Relaxed point defects in TiWN2 (P63/mmc)

Each is one defect in a periodic cell, named by the atoms that it adds and removes. Nearby atoms may have rearranged, and its site needn't be the most stable one. Unless it was free, the lattice is the bulk crystal's, which may come from another functional.

One N vacancy (N47Ti24W24, net moment 2.1 μB), relaxed in r2SCAN:
95
Lattice="-8.6605 -5.0001 0 8.6605 -5.0001 0 0 0 10.8517" pbc="T T T"
Ti -5.709 -5.037 0.002
Ti 5.709 -5.037 0.002
Ti 0 -4.926 0.002
Ti 0 -9.933 0.093
Ti -1.385 -7.534 0.093
Ti 1.385 -7.534 0.093
N -4.321 -5.839 1.437
N -1.468 -5.814 1.368
N 1.468 -5.814 1.368
N 4.321 -5.839 1.437
N -5.745 -3.322 1.368
N -2.887 -3.333 1.363
N 0 -3.323 1.437
N 2.887 -3.333 1.363
N 5.745 -3.322 1.368
N -1.448 -0.864 1.368
N 1.448 -0.864 1.368
W 0 -6.652 2.612
W -7.204 -4.174 2.612
W 7.204 -4.174 2.612
W -2.888 -6.666 2.749
W 2.888 -6.666 2.749
W -4.333 -4.165 2.707
W -1.444 -4.171 2.707
W 1.444 -4.171 2.707
W 4.333 -4.165 2.707
W -2.883 -1.665 2.707
W 0 -1.668 2.749
W 2.883 -1.665 2.707
N 0 -8.334 3.848
N -2.909 -8.306 4.049
N 2.909 -8.306 4.049
N -1.478 -5.828 4.049
N 1.478 -5.828 4.049
N -2.887 -3.333 3.986
N 2.887 -3.333 3.986
N -1.431 -0.866 4.049
N 1.431 -0.866 4.049
N -4.355 -5.819 4.073
N 4.355 -5.819 4.073
N 0 -3.362 4.073
Ti 0 -9.882 5.382
Ti -1.341 -7.56 5.382
Ti 1.341 -7.56 5.382
Ti 0 -5.091 5.403
Ti -5.853 -4.955 5.403
Ti 5.853 -4.955 5.403
Ti -2.895 -4.903 5.425
Ti 2.895 -4.903 5.425
Ti -1.524 -2.556 5.425
Ti 1.524 -2.556 5.425
Ti -4.242 -2.542 5.425
Ti 4.242 -2.542 5.425
N -2.873 -6.675 6.799
N 2.873 -6.675 6.799
N -5.789 -6.648 6.822
N 5.789 -6.648 6.822
N -4.354 -4.163 6.822
N -1.435 -4.189 6.822
N 1.435 -4.189 6.822
N 4.354 -4.163 6.822
N 0 -1.651 6.799
N 0 -6.667 6.855
N -7.217 -4.167 6.855
N 7.217 -4.167 6.855
W -4.33 -5.833 8.123
W 4.33 -5.833 8.123
W -2.887 -3.333 8.136
W 0 -3.334 8.123
W 2.887 -3.333 8.136
W -2.878 -8.332 8.159
W 0 -8.334 8.168
W 2.878 -8.332 8.159
W -7.223 -5.827 8.159
W -1.441 -5.842 8.159
W 1.441 -5.842 8.159
W 7.223 -5.827 8.159
N -2.872 -6.675 9.477
N 0 -6.667 9.504
N 2.872 -6.675 9.477
N -7.217 -4.167 9.504
N -4.324 -4.158 9.464
N -1.454 -4.166 9.464
N 1.454 -4.166 9.464
N 4.324 -4.158 9.464
N 7.217 -4.167 9.504
N -2.883 -1.677 9.464
N 2.883 -1.677 9.464
N 0 -1.65 9.477
Ti -4.359 -7.415 10.847
Ti 4.359 -7.415 10.847
Ti -2.975 -5.018 10.847
Ti 2.975 -5.018 10.847
Ti -1.384 -2.567 10.847
Ti 1.384 -2.567 10.847
